Relaxed crystal structures

CuMgMnPtSe4 (P4/nmm), relaxed in r2SCAN+rVV10:
{"group": "P4/nmm", "origin": 2, "cell": {"a": 5.308, "c": 10.576}, "sites": [["Cu", "2c", 0.25, 0.25, 0.2422], ["Mg", "2a", 0.75, 0.25, 0], ["Mn", "2c", 0.25, 0.25, 0.7403], ["Pt", "2b", 0.75, 0.25, 0.5], ["Se", "2c", 0.25, 0.25, 0.4926], ["Se", "2c", 0.25, 0.25, 0.9969], ["Se", "4f", 0.75, 0.25, 0.2648]]}

CuMgMnPtSe4 (P3m1), relaxed in r2SCAN+rVV10:
{"group": "P3m1", "cell": {"a": 3.847, "c": 12.199}, "sites": [["Pt", "1b", "1/3", "2/3", 0], ["Se", "1a", 0, 0, 0.1007], ["Cu", "1a", 0, 0, 0.2889], ["Se", "1b", "1/3", "2/3", 0.373], ["Mg", "1c", "2/3", "1/3", 0.4976], ["Se", "1a", 0, 0, 0.6351], ["Mn", "1b", "1/3", "2/3", 0.7551], ["Se", "1c", "2/3", "1/3", 0.8847]]}

CuMgMnPtSe4 (P-1), relaxed in r2SCAN+rVV10:
{"group": "P-1", "cell": {"a": 7.414, "b": 7.703, "c": 6.319, "alpha": 95.72, "beta": 93.08, "gamma": 117.82}, "sites": [["Pt", "1a", 0, 0, 0], ["Mg", "1d", 0.5, 0, 0], ["Mg", "1c", 0, 0.5, 0], ["Mn", "1e", 0.5, 0.5, 0], ["Pt", "1h", 0.5, 0.5, 0.5], ["Mn", "1f", 0.5, 0, 0.5], ["Cu", "2i", 0.1154, 0.3106, 0.5918], ["Se", "2i", 0.1769, 0.3378, 0.2279], ["Se", "2i", 0.6695, 0.3253, 0.3046], ["Se", "2i", 0.1699, 0.8491, 0.2209], ["Se", "2i", 0.6996, 0.855, 0.2272]]}

CuMgMnPtSe4 (P-3m1), relaxed in r2SCAN+rVV10:
{"group": "P-3m1", "cell": {"a": 3.824, "c": 49.098}, "sites": [["Pt", "1a", 0, 0, 0], ["Se", "2d", "1/3", "2/3", 0.0255], ["Se", "2d", "2/3", "1/3", 0.076], ["Pt", "2c", 0, 0, 0.1016], ["Se", "2d", "1/3", "2/3", 0.127], ["Cu", "2d", "1/3", "2/3", 0.1741], ["Se", "2d", "2/3", "1/3", 0.1945], ["Mg", "2c", 0, 0, 0.2265], ["Se", "2d", "1/3", "2/3", 0.2595], ["Mg", "2d", "2/3", "1/3", 0.2909], ["Se", "2c", 0, 0, 0.3241], ["Mn", "2d", "1/3", "2/3", 0.3551], ["Se", "2d", "2/3", "1/3", 0.3876], ["Mn", "2d", "1/3", "2/3", 0.4186], ["Se", "2c", 0, 0, 0.4494], ["Cu", "2d", "2/3", "1/3", 0.4742], ["Pt", "1b", 0, 0, 0.5]]}

CuMgMnPtSe4 (P-3m1), relaxed in r2SCAN+rVV10:
{"group": "P-3m1", "cell": {"a": 3.823, "c": 121.549}, "sites": [["Pt", "1a", 0, 0, 0], ["Se", "2d", "1/3", "2/3", 0.0103], ["Se", "2d", "2/3", "1/3", 0.0306], ["Pt", "2c", 0, 0, 0.0408], ["Se", "2d", "1/3", "2/3", 0.0511], ["Se", "2d", "2/3", "1/3", 0.0714], ["Pt", "2c", 0, 0, 0.0817], ["Se", "2d", "1/3", "2/3", 0.092], ["Se", "2d", "2/3", "1/3", 0.1122], ["Pt", "2c", 0, 0, 0.1225], ["Se", "2d", "1/3", "2/3", 0.1328], ["Se", "2d", "2/3", "1/3", 0.1532], ["Pt", "2c", 0, 0, 0.1636], ["Se", "2d", "1/3", "2/3", 0.1738], ["Cu", "2d", "1/3", "2/3", 0.1929], ["Se", "2d", "2/3", "1/3", 0.201], ["Mg", "2c", 0, 0, 0.2142], ["Se", "2d", "1/3", "2/3", 0.2273], ["Mg", "2d", "2/3", "1/3", 0.2402], ["Se", "2c", 0, 0, 0.2533], ["Mg", "2d", "1/3", "2/3", 0.2662], ["Se", "2d", "2/3", "1/3", 0.2793], ["Mg", "2c", 0, 0, 0.2923], ["Se", "2d", "1/3", "2/3", 0.3054], ["Mg", "2d", "2/3", "1/3", 0.3183], ["Se", "2c", 0, 0, 0.3315], ["Mn", "2d", "1/3", "2/3", 0.3442], ["Se", "2d", "2/3", "1/3", 0.3571], ["Mn", "2c", 0, 0, 0.3698], ["Se", "2d", "1/3", "2/3", 0.3827], ["Mn", "2c", 0, 0, 0.3954], ["Se", "2d", "2/3", "1/3", 0.4082], ["Mn", "2c", 0, 0, 0.4209], ["Se", "2d", "1/3", "2/3", 0.4337], ["Mn", "2c", 0, 0, 0.4464], ["Se", "2d", "2/3", "1/3", 0.4593], ["Cu", "2d", "1/3", "2/3", 0.4695], ["Cu", "2c", 0, 0, 0.4785], ["Cu", "2d", "2/3", "1/3", 0.4855], ["Cu", "2d", "1/3", "2/3", 0.4905], ["Pt", "1b", 0, 0, 0.5]]}

CuMgMnPtSe4 (P3m1), relaxed in r2SCAN+rVV10:
{"group": "P3m1", "cell": {"a": 3.817, "c": 121.372}, "sites": [["Pt", "1a", 0, 0, 0], ["Pt", "1a", 0, 0, 0.0409], ["Pt", "1a", 0, 0, 0.0819], ["Pt", "1a", 0, 0, 0.123], ["Pt", "1a", 0, 0, 0.164], ["Pt", "1a", 0, 0, 0.2051], ["Pt", "1a", 0, 0, 0.2461], ["Pt", "1a", 0, 0, 0.2871], ["Pt", "1a", 0, 0, 0.3283], ["Se", "1b", "1/3", "2/3", 0.0102], ["Se", "1b", "1/3", "2/3", 0.0512], ["Se", "1b", "1/3", "2/3", 0.0922], ["Se", "1b", "1/3", "2/3", 0.1333], ["Se", "1b", "1/3", "2/3", 0.1744], ["Se", "1b", "1/3", "2/3", 0.2154], ["Se", "1b", "1/3", "2/3", 0.2564], ["Se", "1b", "1/3", "2/3", 0.2974], ["Se", "1b", "1/3", "2/3", 0.3386], ["Se", "1c", "2/3", "1/3", 0.9896], ["Se", "1c", "2/3", "1/3", 0.0306], ["Se", "1c", "2/3", "1/3", 0.0716], ["Se", "1c", "2/3", "1/3", 0.1127], ["Se", "1c", "2/3", "1/3", 0.1537], ["Se", "1c", "2/3", "1/3", 0.1948], ["Se", "1c", "2/3", "1/3", 0.2357], ["Se", "1c", "2/3", "1/3", 0.2768], ["Se", "1c", "2/3", "1/3", 0.3179], ["Cu", "1b", "1/3", "2/3", 0.3577], ["Se", "1c", "2/3", "1/3", 0.3658], ["Mg", "1a", 0, 0, 0.3791], ["Se", "1b", "1/3", "2/3", 0.3922], ["Mg", "1c", "2/3", "1/3", 0.4052], ["Se", "1a", 0, 0, 0.4183], ["Mg", "1b", "1/3", "2/3", 0.4313], ["Se", "1c", "2/3", "1/3", 0.4444], ["Mg", "1a", 0, 0, 0.4574], ["Se", "1b", "1/3", "2/3", 0.4705], ["Mg", "1c", "2/3", "1/3", 0.4835], ["Se", "1a", 0, 0, 0.4966], ["Mg", "1b", "1/3", "2/3", 0.5096], ["Se", "1c", "2/3", "1/3", 0.5227], ["Mg", "1a", 0, 0, 0.5356], ["Se", "1b", "1/3", "2/3", 0.5487], ["Mg", "1c", "2/3", "1/3", 0.5617], ["Se", "1a", 0, 0, 0.5748], ["Mg", "1b", "1/3", "2/3", 0.5878], ["Se", "1c", "2/3", "1/3", 0.6009], ["Mg", "1a", 0, 0, 0.6139], ["Se", "1b", "1/3", "2/3", 0.6271], ["Mn", "1c", "2/3", "1/3", 0.6399], ["Se", "1a", 0, 0, 0.6528], ["Mn", "1b", "1/3", "2/3", 0.6655], ["Se", "1c", "2/3", "1/3", 0.6784], ["Mn", "1b", "1/3", "2/3", 0.6912], ["Se", "1a", 0, 0, 0.704], ["Mn", "1b", "1/3", "2/3", 0.7168], ["Se", "1c", "2/3", "1/3", 0.7296], ["Mn", "1b", "1/3", "2/3", 0.7424], ["Se", "1a", 0, 0, 0.7552], ["Mn", "1b", "1/3", "2/3", 0.768], ["Se", "1c", "2/3", "1/3", 0.7809], ["Mn", "1b", "1/3", "2/3", 0.7936], ["Se", "1a", 0, 0, 0.8065], ["Mn", "1b", "1/3", "2/3", 0.8192], ["Se", "1c", "2/3", "1/3", 0.8321], ["Mn", "1b", "1/3", "2/3", 0.8448], ["Se", "1a", 0, 0, 0.8577], ["Mn", "1b", "1/3", "2/3", 0.8704], ["Se", "1c", "2/3", "1/3", 0.8833], ["Cu", "1a", 0, 0, 0.894], ["Cu", "1b", "1/3", "2/3", 0.9026], ["Cu", "1c", "2/3", "1/3", 0.9087], ["Cu", "1a", 0, 0, 0.9155], ["Cu", "1b", "1/3", "2/3", 0.9229], ["Cu", "1c", "2/3", "1/3", 0.9297], ["Cu", "1a", 0, 0, 0.9368], ["Cu", "1b", "1/3", "2/3", 0.9438], ["Cu", "1c", "2/3", "1/3", 0.95], ["Pt", "1a", 0, 0, 0.9598], ["Se", "1b", "1/3", "2/3", 0.9696]]}

CuMgMnPtSe4 (P-4m2), relaxed in r2SCAN+rVV10:
{"group": "P-4m2", "cell": {"a": 3.877, "c": 24.266}, "sites": [["Se", "1a", 0, 0, 0], ["Pt", "2g", 0.5, 0, 0.0626], ["Se", "2e", 0, 0, 0.1256], ["Cu", "2g", 0, 0.5, 0.1812], ["Se", "2f", 0.5, 0.5, 0.2377], ["Mn", "2g", 0.5, 0, 0.3008], ["Se", "2e", 0, 0, 0.3663], ["Mg", "2g", 0, 0.5, 0.4333], ["Se", "1c", 0.5, 0.5, 0.5]]}

CuMgMnPtSe4 (P-3m1), relaxed in r2SCAN+rVV10:
{"group": "P-3m1", "cell": {"a": 3.822, "c": 121.516}, "sites": [["Cu", "2d", "1/3", "2/3", 0.0037], ["Cu", "2c", 0, 0, 0.0107], ["Cu", "2d", "2/3", "1/3", 0.0166], ["Pt", "2d", "1/3", "2/3", 0.0265], ["Se", "2c", 0, 0, 0.0361], ["Se", "2d", "2/3", "1/3", 0.0564], ["Pt", "2d", "1/3", "2/3", 0.0667], ["Se", "2c", 0, 0, 0.0769], ["Se", "2d", "2/3", "1/3", 0.0972], ["Pt", "2d", "1/3", "2/3", 0.1075], ["Se", "2c", 0, 0, 0.1178], ["Se", "2d", "2/3", "1/3", 0.1382], ["Pt", "2d", "1/3", "2/3", 0.1484], ["Se", "2c", 0, 0, 0.1587], ["Se", "2d", "2/3", "1/3", 0.1791], ["Pt", "2d", "1/3", "2/3", 0.1895], ["Se", "2c", 0, 0, 0.1998], ["Cu", "2c", 0, 0, 0.2188], ["Se", "2d", "2/3", "1/3", 0.2269], ["Mg", "2d", "1/3", "2/3", 0.2402], ["Se", "2c", 0, 0, 0.2532], ["Mg", "2d", "2/3", "1/3", 0.2662], ["Se", "2d", "1/3", "2/3", 0.2793], ["Mg", "2c", 0, 0, 0.2922], ["Se", "2d", "2/3", "1/3", 0.3053], ["Mg", "2d", "1/3", "2/3", 0.3183], ["Se", "2c", 0, 0, 0.3314], ["Mg", "2d", "2/3", "1/3", 0.3443], ["Se", "2d", "1/3", "2/3", 0.3575], ["Mn", "2c", 0, 0, 0.3702], ["Se", "2d", "2/3", "1/3", 0.3831], ["Mn", "2c", 0, 0, 0.3958], ["Se", "2d", "1/3", "2/3", 0.4087], ["Mn", "2c", 0, 0, 0.4214], ["Se", "2d", "2/3", "1/3", 0.4342], ["Mn", "2c", 0, 0, 0.447], ["Se", "2d", "1/3", "2/3", 0.4598], ["Mn", "2c", 0, 0, 0.4725], ["Se", "2d", "2/3", "1/3", 0.4852], ["Cu", "2d", "1/3", "2/3", 0.4946]]}

CuMgMnPtSe4 (P-4m2), relaxed in r2SCAN:
{"group": "P-4m2", "cell": {"a": 3.895, "c": 24.351}, "sites": [["Se", "1a", 0, 0, 0], ["Pt", "2g", 0.5, 0, 0.0625], ["Se", "2e", 0, 0, 0.1255], ["Cu", "2g", 0, 0.5, 0.1814], ["Se", "2f", 0.5, 0.5, 0.2382], ["Mn", "2g", 0.5, 0, 0.3013], ["Se", "2e", 0, 0, 0.3667], ["Mg", "2g", 0, 0.5, 0.4335], ["Se", "1c", 0.5, 0.5, 0.5]]}

CuMgMnPtSe4 (R3m), relaxed in r2SCAN+rVV10:
{"group": "R3m", "cell": {"a": 3.788, "c": 76.035}, "sites": [["Cu", "3a", 0, 0, 0], ["Cu", "3a", 0, 0, 0.1796], ["Mg", "3a", 0, 0, 0.2152], ["Mg", "3a", 0, 0, 0.9234], ["Mn", "3a", 0, 0, 0.7984], ["Mn", "3a", 0, 0, 0.9654], ["Pt", "3a", 0, 0, 0.3786], ["Pt", "3a", 0, 0, 0.7324], ["Se", "3a", 0, 0, 0.0306], ["Se", "3a", 0, 0, 0.0802], ["Se", "3a", 0, 0, 0.1491], ["Se", "3a", 0, 0, 0.2782], ["Se", "3a", 0, 0, 0.4477], ["Se", "3a", 0, 0, 0.5694], ["Se", "3a", 0, 0, 0.6536], ["Se", "3a", 0, 0, 0.8599]]}
